Relaxed point defects in Bi2Ti4O11 (C2/m)

Each is one defect in a periodic cell, named by the atoms that it adds and removes. Nearby atoms may have rearranged, and its site needn't be the most stable one. Unless it was free, the lattice is the bulk crystal's, which may come from another functional.

O in place of one Ti atom (Bi10O56Ti19, charge -3, atomic moments summing to 0.9 μB), loosely relaxed in r2SCAN:
85
Lattice="-6.9025 0 7.461 -7.8221 0 -7.4563 -7.3623 -9.4411 0.0024" pbc="T T T"
O -12.467 -5.569 -6.972
Ti -6.653 -0.024 -6.011
O -13.893 -7.576 -5.68
O -8.618 -0.072 -5.594
O -11.076 -7.363 -4.954
O -11.089 -3.773 -4.927
O -8.473 -3.551 -4.765
O -8.046 -0.041 -4.398
O -5.347 -0.003 -4.363
O -13.069 -5.697 -4.146
Ti -12.794 -7.586 -3.926
Ti -12.857 -3.795 -3.949
Ti -9.768 -7.554 -3.506
Ti -9.732 -3.762 -3.419
O -9.575 -5.665 -3.213
O -16.951 -7.529 -3.13
O -9.932 -1.953 -2.808
O -14.167 -7.795 -2.656
O -6.876 -1.649 -2.693
O -14.112 -3.71 -2.559
O -11.535 -7.585 -2.452
O -11.521 -3.977 -2.453
O -19.112 -9.244 -2.419
O -4.199 -1.848 -2.421
O -8.709 -7.565 -1.797
O -15.984 -5.659 -1.783
O -8.55 -3.795 -1.825
Ti -15.706 -7.629 -1.696
Ti -8.312 -5.686 -1.56
Ti -15.662 -3.754 -1.607
Ti -8.308 -1.827 -1.587
Bi -11.768 -1.855 -1.384
O -15.996 -9.436 -1.111
Bi -12.116 -9.425 -0.997
Bi -19.605 -7.567 -0.998
Bi -12.183 -5.608 -0.958
Bi -4.819 -3.815 -0.959
O -10.098 -5.641 -0.385
O -10.057 -9.424 -0.335
O -21.684 -9.341 -0.31
O -17.504 -7.473 -0.319
O -9.978 -1.957 -0.181
O -14.728 -7.3 -0.02
O -7.362 -5.663 0.03
O -7.28 -2.146 -0.029
O -14.795 -3.802 0.068
O -12.028 -7.526 0.41
O -4.659 -1.949 0.404
O -11.851 -0.003 0.355
O -12.014 -3.854 0.466
Bi -17.106 -9.389 0.926
Bi -17.288 -5.656 1.07
Bi -10.049 -7.681 1.231
Bi -9.957 -3.852 1.186
Bi -2.661 -1.871 1.184
Ti -13.884 -7.541 1.549
Ti -13.866 -3.746 1.633
Ti -6.499 -1.879 1.597
O -6.193 -0.003 1.614
Ti -6.53 -5.681 1.689
O -13.399 -1.873 1.783
O -13.546 -5.619 1.9
O -6.125 -3.796 1.888
O -3.453 -0.046 2.253
O -10.661 -5.63 2.55
O -15.394 -7.606 2.598
O -8.048 -5.69 2.639
O -10.624 -2.079 2.551
O -8.028 -1.867 2.602
O -12.464 -7.537 3.119
O -5.094 -1.885 3.233
O -12.594 -3.756 3.351
Ti -12.291 -9.395 3.468
Ti -12.418 -5.659 3.542
Ti -12.345 -1.875 3.547
Ti -9.322 -1.89 3.962
Ti -9.329 -5.739 4.071
O -9.27 -0.004 4.234
O -9.156 -3.766 4.307
O -13.9 -9.417 4.48
O -13.668 -5.803 4.891
O -11.076 -5.687 5.047
O -8.221 -1.863 5.685
Ti -15.102 -9.432 5.775
O -9.653 -3.786 7.079
